Relaxed surfaces of InAlS3 (P31c)

Miller indices refer to the conventional cell with roughly a = 9.9 Å, c = 18.7 Å. A slab's termination, or an adsorbate's site, needn't be the most stable one. Unless it was free, the lattice is the bulk crystal's, which may come from another functional.

A (0001) slab (14 Al, 14 In and 42 S atoms), relaxed in r2SCAN+rVV10 with the first 28 atoms held:
70
Lattice="9.8925 0 0 -4.9462 8.5671 0 0 0 29.7368" pbc="T T F"
In 0 0 11.876
In 3.536 1.223 11.91
In 7.066 2.451 11.91
In 0.719 3.681 11.906
In 4.237 4.894 11.91
In -2.118 6.104 11.906
In 1.399 7.349 11.906
S 5.654 0.824 13.209
S -0.688 2.045 13.174
S 2.833 3.259 13.209
S 6.352 4.484 13.209
S 0 5.711 13.211
S 3.52 6.949 13.174
S -2.832 8.141 13.174
S 4.946 2.856 16.526
S 1.407 4.082 16.536
S -2.114 5.308 16.536
S 0.708 7.744 16.536
S 2.121 0.424 16.569
S 8.464 1.625 16.569
S 4.253 6.518 16.569
Al 4.251 0.82 17.434
Al 0.698 2.05 17.439
Al 7.057 3.272 17.434
Al 3.531 4.476 17.434
Al 0 5.711 17.435
Al -3.52 6.937 17.439
Al 2.822 8.147 17.439
S 5.651 0.817 7.138
S -0.705 2.043 7.14
S 2.829 3.265 7.138
S 6.359 4.485 7.138
S 0 5.711 7.144
S 3.53 6.935 7.14
S -2.825 8.157 7.14
Al 7.771 0.411 8.062
Al 1.416 1.631 8.062
Al 4.946 2.856 8.068
Al -1.415 4.081 8.067
Al 2.119 5.301 8.067
Al 5.651 6.525 8.062
Al -0.704 7.752 8.067
S 7.765 0.414 10.225
S 1.422 1.635 10.225
S 4.946 2.856 10.233
S -1.413 4.08 10.233
S 2.119 5.304 10.233
S 5.651 6.518 10.225
S -0.707 7.751 10.233
S 4.248 0.816 19.598
S 0.702 2.046 19.605
S 7.062 3.27 19.598
S 3.529 4.48 19.598
S 0 5.711 19.6
S -3.525 6.936 19.605
S 2.823 8.152 19.605
In 0 0 21.277
In 6.358 1.223 21.278
In 2.827 2.449 21.278
In -0.706 3.673 21.282
In 5.654 4.895 21.278
In 2.118 6.119 21.282
In -1.412 7.342 21.282
S 2.12 0.41 22.542
S 8.478 1.631 22.542
S 4.946 2.856 22.543
S 1.414 4.08 22.547
S -2.12 5.302 22.547
S 4.241 6.527 22.542
S 0.706 7.752 22.547

A (10-10) slab (28 Al, 28 In and 84 S atoms), relaxed in r2SCAN+rVV10 with the first 82 atoms held:
140
Lattice="9.8925 0 0 0 18.7119 0 0 0 33.1203" pbc="T T F"
In 5.665 4.694 11.674
In 4.237 14.055 11.667
Al 3.531 0.866 12.085
S 3.532 3.053 12.08
S 6.353 9.325 12.075
S 6.352 15.353 12.076
S 1.406 5.997 12.477
Al 8.477 10.222 12.469
S 8.478 12.409 12.473
S 1.407 18.681 12.478
In 9.183 4.699 12.887
In 0.719 14.05 12.879
Al 7.057 0.866 13.288
S 7.06 3.053 13.292
S 2.832 9.325 13.301
S 2.833 15.353 13.301
S 4.946 5.999 13.704
Al 4.946 10.223 13.704
S 4.946 12.411 13.704
S 4.946 18.67 13.704
In 2.829 4.694 14.097
In 7.066 14.055 14.109
Al 0.698 0.872 14.51
S 0.701 3.055 14.506
S 9.2 9.357 14.511
S 9.204 15.318 14.516
S 8.464 0.001 14.936
S 8.466 5.962 14.942
Al 1.426 10.228 14.93
S 1.428 12.411 14.926
In 6.345 4.694 15.342
In 3.536 14.055 15.338
Al 4.251 0.866 15.74
S 4.247 3.053 15.741
S 5.654 9.325 15.737
S 5.654 15.353 15.736
S 2.121 0.001 16.136
S 2.115 5.962 16.134
Al 7.768 10.228 16.14
S 7.763 12.411 16.141
In 0 4.665 16.56
In 0 14.021 16.56
Al 7.768 0.872 16.98
S 7.763 3.055 16.98
S 2.121 9.357 16.985
S 2.115 15.318 16.987
S 5.654 5.997 17.384
Al 4.251 10.222 17.38
S 4.247 12.409 17.379
S 5.654 18.681 17.383
In 3.536 4.699 17.783
In 6.345 14.05 17.778
Al 1.426 0.872 18.19
S 1.428 3.055 18.194
S 8.464 9.357 18.185
S 8.466 15.318 18.178
S 9.2 0.001 18.609
S 9.204 5.962 18.605
Al 0.698 10.228 18.61
S 0.701 12.411 18.614
In 7.066 4.699 19.011
In 2.829 14.05 19.024
Al 4.946 0.867 19.416
S 4.946 3.055 19.416
S 4.946 9.314 19.416
S 4.946 15.355 19.416
S 2.833 5.997 19.819
Al 7.057 10.222 19.832
S 7.06 12.409 19.828
S 2.832 18.681 19.819
In 0.719 4.694 20.241
In 9.183 14.055 20.234
S 8.478 3.053 20.647
S 1.407 9.325 20.642
S 1.406 15.353 20.643
Al 8.477 0.866 20.652
S 6.352 5.997 21.044
Al 3.531 10.222 21.036
S 3.532 12.409 21.04
S 6.353 18.681 21.045
In 5.665 14.05 21.446
In 4.237 4.699 21.454
S 3.116 12.389 7.073
S 0.822 9.399 7.419
Al 2.567 10.508 7.988
S 6.831 15.133 8.026
In 4.895 13.746 8.166
S 0.707 5.24 8.405
S 7.173 9.411 8.492
S 6.719 2.649 8.635
S 9.204 12.513 8.609
Al 9.208 10.265 8.814
In 8.862 3.763 9.221
In 1.31 13.735 9.328
S 0.679 1.927 9.477
S 3.301 15.177 9.469
S 3.599 9.41 9.697
S 4.522 5.693 9.757
Al 6.199 1.047 9.937
Al 5.806 10.178 9.999
S 4.314 0.024 10.182
S 5.689 12.392 10.166
In 7.709 14.195 10.179
In 2.267 5.097 10.258
S 9.87 15.362 10.759
S 7.955 5.441 10.91
S 0.014 9.338 10.919
Al 9.831 0.673 10.967
Al 2.104 10.147 11.297
S 2.157 12.355 11.321
S 7.736 18.657 11.314
Al 2.104 0.791 21.824
S 2.157 2.999 21.8
S 7.736 9.301 21.807
Al 9.831 10.029 22.153
S 7.955 14.797 22.21
S 0.014 18.694 22.201
S 9.87 6.006 22.361
In 7.709 4.839 22.941
S 4.314 9.38 22.938
In 2.267 14.453 22.862
S 5.689 3.036 22.954
Al 5.806 0.822 23.122
Al 6.199 10.403 23.184
S 3.599 0.054 23.423
S 4.522 15.049 23.363
S 0.679 11.283 23.643
S 3.301 5.822 23.652
In 1.31 4.379 23.793
In 8.862 13.119 23.899
Al 9.208 0.909 24.306
S 9.204 3.157 24.512
S 6.719 12.005 24.485
S 7.173 0.055 24.629
S 0.707 14.596 24.716
In 4.895 4.39 24.955
Al 2.567 1.152 25.132
S 6.831 5.777 25.094
S 0.822 0.043 25.702
S 3.116 3.033 26.048

A (10-12) slab (28 Al, 28 In and 84 S atoms), relaxed in r2SCAN+rVV10 with the first 92 atoms held:
140
Lattice="9.8925 0 0 0 25.3716 0 0 0 31.6549" pbc="T T F"
S 4.253 18.203 11.714
S 9.193 22.39 11.66
S 7.763 9.437 11.956
Al 6.373 19.128 11.992
S 0 0.567 12.147
S 4.946 4.941 12.28
Al 0.698 6.158 12.302
In 3.536 11.191 12.473
In 1.399 23.87 12.474
S 7.778 17.362 12.585
S 2.817 21.556 12.574
S 9.204 12.678 12.72
S 4.247 8.599 12.867
Al 0 18.297 12.894
S 3.52 25.076 13.035
S 1.407 4.12 13.192
Al 7.057 5.329 13.2
In 0 10.34 13.352
In 4.946 23.026 13.352
S 1.407 16.534 13.488
S 6.374 20.736 13.47
S 5.654 11.879 13.644
S 0.701 7.766 13.78
Al 3.531 17.461 13.804
S 7.061 24.271 13.914
S 7.778 3.293 14.095
Al 3.531 4.516 14.087
In 6.345 9.54 14.27
In 8.482 22.226 14.277
S 4.946 15.698 14.386
S 0 19.911 14.371
S 2.115 11.009 14.543
S 7.06 6.945 14.674
Al 7.057 16.648 14.692
S 0.707 23.452 14.859
S 4.253 2.499 15.01
Al 0 3.683 15
In 2.829 8.698 15.189
In 2.119 21.396 15.183
S 8.464 14.898 15.323
S 3.532 19.078 15.278
S 8.466 10.204 15.422
S 3.532 6.126 15.568
Al 0.698 15.828 15.597
S 4.258 22.602 15.736
S 0.708 1.647 15.892
Al 6.373 2.858 15.907
In 9.183 7.885 16.084
In 5.665 20.562 16.087
S 2.121 14.088 16.208
S 7.06 18.259 16.172
S 4.946 9.396 16.359
S 0 5.296 16.477
Al 4.251 14.993 16.5
S 7.779 21.808 16.655
S 7.067 0.829 16.834
Al 2.822 2.041 16.799
In 5.665 7.062 16.975
In 9.183 19.746 16.984
S 5.654 13.221 17.106
S 0.701 17.44 17.069
S 1.406 8.566 17.263
S 6.374 4.471 17.378
Al 7.768 14.159 17.419
S 1.406 20.98 17.559
S 3.518 0.018 17.719
Al 9.197 1.199 17.71
In 2.119 6.235 17.886
In 2.829 18.926 17.873
S 9.2 12.417 18.032
S 4.247 16.605 17.978
S 7.779 7.738 18.167
S 2.817 3.651 18.274
Al 1.426 13.342 18.311
S 4.946 20.153 18.466
Al 5.645 0.373 18.621
S 0 24.527 18.598
In 8.482 5.405 18.792
In 6.345 18.084 18.792
S 2.832 11.576 18.903
S 7.763 15.77 18.893
S 4.258 6.892 19.039
S 9.193 2.813 19.186
Al 4.946 12.511 19.212
S 8.466 19.29 19.353
S 6.353 23.706 19.51
Al 2.111 24.915 19.518
In 4.946 4.555 19.67
In 0 17.241 19.67
S 1.428 14.95 19.789
S 0.707 6.094 19.963
S 5.648 1.981 20.098
S 6.767 22.289 7.508
S 3.057 9.125 8.155
S 0.181 21.503 8.365
Al 8.498 23.23 8.439
S 8.72 25.359 8.48
S 9.389 8.247 8.87
S 3.692 20.622 9.126
Al 2.145 22.235 9.174
Al 4.737 9.539 9.436
Al 5.872 21.677 9.421
S 2.528 24.257 9.59
S 5.761 7.508 9.732
Al 1.509 8.745 9.724
In 0.763 0.751 9.784
S 2.537 2.368 9.754
S 7.141 19.76 9.948
S 5.258 11.574 10.059
Al 9.236 20.642 10.364
Al 7.975 7.813 10.472
S 2.163 6.594 10.589
S 0.785 18.914 10.799
S 5.722 23.341 10.801
S 6.36 1.728 10.852
In 4.105 0.958 10.969
S 1.511 10.519 11.086
Al 2.873 19.887 11.178
S 8.489 5.727 11.434
Al 4.254 6.951 11.422
In 7.209 11.871 11.689
In 7.522 25.15 11.68
S 2.101 18.504 20.271
Al 8.261 24.366 20.303
In 3.35 16.337 20.368
In 1.293 3.808 20.633
S 7.053 5.219 20.916
S 5.747 13.184 21.1
S 5.452 17.177 21.239
In 7.137 15.261 21.254
S 2.795 25.011 21.476
In 7.469 2.912 21.745
S 3.449 4.15 21.79
S 9.048 16.498 22.001
S 8.767 24.572 22.365
S 9.847 2.965 22.568
In 0.834 0.62 22.828
In 4.09 2.081 23.048
S 6.367 2.084 23.739
S 2.464 1.088 24.549

A (10-11) slab (28 Al, 28 In and 84 S atoms), relaxed in r2SCAN+rVV10 with the first 86 atoms held:
140
Lattice="9.8925 0 0 4.9462 20.5798 0 0 0 32.6117" pbc="T T F"
S 4.946 18.164 11.61
Al 7.057 19.163 11.61
In 0.719 2.735 11.736
S 8.464 7.832 11.807
S 2.833 4.096 11.895
S 5.654 14.302 12.077
S 4.247 10.942 12.345
In 9.892 12.748 12.271
S 2.114 0.57 12.524
Al 10.591 8.446 12.556
S 8.464 17.691 12.748
Al 10.591 18.659 12.723
In 4.237 2.235 12.84
S 4.946 7.28 12.909
S 6.352 3.586 13.008
S 12.007 13.75 13.199
In 6.345 12.268 13.391
S 10.594 10.43 13.469
S 5.648 0.066 13.629
Al 7.057 7.932 13.665
S 12.013 17.191 13.839
Al 14.144 18.142 13.839
In 7.775 1.727 13.938
S 11.299 6.779 14.028
S 9.892 3.077 14.125
S 8.466 13.254 14.283
In 2.829 11.749 14.523
S 7.06 9.922 14.572
Al 3.531 7.431 14.759
S 14.139 20.13 14.751
S 5.654 16.642 14.96
Al 7.768 17.631 14.969
In 1.399 1.208 15.071
S 7.778 6.269 15.143
S 3.52 2.528 15.235
S 4.946 12.773 15.423
In 9.183 11.25 15.626
S 3.532 9.418 15.674
Al 9.892 6.918 15.884
S 7.763 19.617 15.877
S 9.2 16.162 16.088
Al 11.319 17.127 16.069
In 4.946 0.675 16.166
S 7.061 2.032 16.319
S 4.253 5.794 16.257
S 11.299 12.26 16.538
In 5.665 10.741 16.726
S 9.892 8.907 16.794
Al 6.373 6.411 17
S 11.32 19.111 16.982
S 12.725 15.628 17.175
Al 4.946 16.613 17.182
In 8.482 0.197 17.292
S 10.6 5.255 17.358
S 0.707 1.543 17.47
S 7.779 11.75 17.652
In 12.012 10.233 17.847
S 6.374 8.399 17.905
Al 2.822 5.908 18.1
S 4.946 18.603 18.093
S 6.353 15.118 18.289
Al 8.477 16.098 18.305
In 7.066 20.265 18.409
S 7.067 4.765 18.505
S 4.258 1.003 18.565
S 4.258 11.212 18.742
S 2.817 7.893 19.01
In 8.482 9.722 18.963
Al 9.197 5.386 19.225
S 8.478 18.088 19.211
S 9.892 14.598 19.4
Al 12.003 15.596 19.4
In 10.612 19.749 19.525
S 3.518 4.265 19.597
S 7.779 0.53 19.684
S 10.6 10.736 19.866
S 9.193 7.376 20.134
In 4.946 9.182 20.061
Al 5.645 4.879 20.346
S 12.006 17.584 20.313
S 3.518 14.124 20.537
Al 5.645 15.093 20.513
In 14.13 19.249 20.63
S 9.892 3.714 20.698
S 1.406 0.02 20.798
S 7.061 10.184 20.989
S 8.177 2.721 7.159
S 2.977 9.901 7.624
S 11.075 20.376 7.58
S 1.832 5.451 7.88
Al 7.928 0.889 8.302
In 9.986 3.843 8.275
S 14.335 19.526 8.254
S 9.333 9.373 8.591
Al 4.652 10.708 8.692
S 5.154 12.835 8.789
S 1.805 2.056 8.949
Al 6.31 20.572 8.85
S 5.655 5.283 9.215
Al 11.358 10.042 9.264
In 3.386 4.578 9.505
S 7.925 19.148 9.487
Al 10.087 20.279 9.505
S 5.719 8.944 9.66
S 11.391 12.125 10.079
In 7.138 13.539 10.199
Al 7.935 9.453 10.255
S 4.932 1.707 10.366
Al 13.397 19.427 10.393
In 6.744 3.613 10.566
S 9.14 4.399 10.585
S 9.164 14.671 10.628
S 11.283 18.541 10.564
S 8.419 1.03 10.668
S 2.159 8.298 10.789
In 3.539 13.101 11.198
S 7.792 11.37 11.336
Al 4.251 8.914 11.459
Al 2.009 4.595 21.212
In 11.184 8.768 21.224
S 5.599 6.875 21.254
Al 8.891 15.037 21.423
S 7.152 13.792 21.53
S 5.625 17.105 21.562
In 7.659 18.511 21.603
S 6.41 3.324 21.721
S 9.639 19.976 21.983
S 3.435 9.515 22.193
Al 8.284 4.206 22.351
In 7.416 8.266 22.536
In 11.269 18.204 22.66
S 9.379 16.516 22.946
S 2.653 5.453 23.008
S 13.292 19.363 23.084
S 9.778 8.692 23.295
In 4.022 7.914 24.03
S 8.713 5.034 24.265
In 10.646 6.56 24.288
S 6.306 8.137 24.683
S 2.414 7.451 25.794
